Relaxed structures: Pd3InSn2

Hydrostatic pressure was applied to Pd3InSn2. The atoms and the lattice relaxed at each pressure.

Pd3InSn2 (P-6m2), relaxed in SOGGA11 (VASP):
{"group": "P-6m2", "cell": {"a": 5.652, "c": 4.551}, "sites": [["In", "1b", 0, 0, 0.5], ["Pd", "3j", 0.1673, 0.3346, 0], ["Sn", "1d", "1/3", "2/3", 0.5], ["Sn", "1e", "2/3", "1/3", 0]]}

Pd3InSn2 (P-6m2), at 1 GPa, relaxed in r2SCAN (VASP):
{"group": "P-6m2", "cell": {"a": 5.604, "c": 4.484}, "sites": [["In", "1b", 0, 0, 0.5], ["Pd", "3j", 0.1671, 0.3342, 0], ["Sn", "1d", "1/3", "2/3", 0.5], ["Sn", "1e", "2/3", "1/3", 0]]}

Pd3InSn2 (P-6m2), at 1 GPa, relaxed in PBEsol (VASP):
{"group": "P-6m2", "cell": {"a": 5.559, "c": 4.453}, "sites": [["In", "1b", 0, 0, 0.5], ["Pd", "3j", 0.167, 0.3341, 0], ["Sn", "1d", "1/3", "2/3", 0.5], ["Sn", "1e", "2/3", "1/3", 0]]}

Pd3InSn2 (P-6m2), at 1 GPa, relaxed in SOGGA11 (VASP):
{"group": "P-6m2", "cell": {"a": 5.635, "c": 4.536}, "sites": [["In", "1b", 0, 0, 0.5], ["Pd", "3j", 0.1673, 0.3347, 0], ["Sn", "1d", "1/3", "2/3", 0.5], ["Sn", "1e", "2/3", "1/3", 0]]}

Pd3InSn2 (P-6m2), at 2 GPa, relaxed in r2SCAN (VASP):
{"group": "P-6m2", "cell": {"a": 5.589, "c": 4.471}, "sites": [["In", "1b", 0, 0, 0.5], ["Pd", "3j", 0.1671, 0.3342, 0], ["Sn", "1d", "1/3", "2/3", 0.5], ["Sn", "1e", "2/3", "1/3", 0]]}

Pd3InSn2 (P-6m2), at 2 GPa, relaxed in PBEsol (VASP):
{"group": "P-6m2", "cell": {"a": 5.545, "c": 4.441}, "sites": [["In", "1b", 0, 0, 0.5], ["Pd", "3j", 0.167, 0.3341, 0], ["Sn", "1d", "1/3", "2/3", 0.5], ["Sn", "1e", "2/3", "1/3", 0]]}

Pd3InSn2 (P-6m2), at 2 GPa, relaxed in SOGGA11 (VASP):
{"group": "P-6m2", "cell": {"a": 5.618, "c": 4.521}, "sites": [["In", "1b", 0, 0, 0.5], ["Pd", "3j", 0.1673, 0.3346, 0], ["Sn", "1d", "1/3", "2/3", 0.5], ["Sn", "1e", "2/3", "1/3", 0]]}

Pd3InSn2 (P-6m2), at 3 GPa, relaxed in r2SCAN (VASP):
{"group": "P-6m2", "cell": {"a": 5.575, "c": 4.459}, "sites": [["In", "1b", 0, 0, 0.5], ["Pd", "3j", 0.1671, 0.3342, 0], ["Sn", "1d", "1/3", "2/3", 0.5], ["Sn", "1e", "2/3", "1/3", 0]]}

Pd3InSn2 (P-6m2), at 3 GPa, relaxed in PBEsol (VASP):
{"group": "P-6m2", "cell": {"a": 5.532, "c": 4.429}, "sites": [["In", "1b", 0, 0, 0.5], ["Pd", "3j", 0.167, 0.3341, 0], ["Sn", "1d", "1/3", "2/3", 0.5], ["Sn", "1e", "2/3", "1/3", 0]]}

Pd3InSn2 (P-6m2), at 3 GPa, relaxed in SOGGA11 (VASP):
{"group": "P-6m2", "cell": {"a": 5.602, "c": 4.507}, "sites": [["In", "1b", 0, 0, 0.5], ["Pd", "3j", 0.1673, 0.3346, 0], ["Sn", "1d", "1/3", "2/3", 0.5], ["Sn", "1e", "2/3", "1/3", 0]]}

Pd3InSn2 (P-6m2), at 4 GPa, relaxed in r2SCAN (VASP):
{"group": "P-6m2", "cell": {"a": 5.561, "c": 4.447}, "sites": [["In", "1b", 0, 0, 0.5], ["Pd", "3j", 0.1671, 0.3342, 0], ["Sn", "1d", "1/3", "2/3", 0.5], ["Sn", "1e", "2/3", "1/3", 0]]}

Pd3InSn2 (P-6m2), at 4 GPa, relaxed in PBEsol (VASP):
{"group": "P-6m2", "cell": {"a": 5.518, "c": 4.417}, "sites": [["In", "1b", 0, 0, 0.5], ["Pd", "3j", 0.167, 0.3341, 0], ["Sn", "1d", "1/3", "2/3", 0.5], ["Sn", "1e", "2/3", "1/3", 0]]}

Pd3InSn2 (P-6m2), at 4 GPa, relaxed in SOGGA11 (VASP):
{"group": "P-6m2", "cell": {"a": 5.587, "c": 4.495}, "sites": [["In", "1b", 0, 0, 0.5], ["Pd", "3j", 0.1673, 0.3346, 0], ["Sn", "1d", "1/3", "2/3", 0.5], ["Sn", "1e", "2/3", "1/3", 0]]}
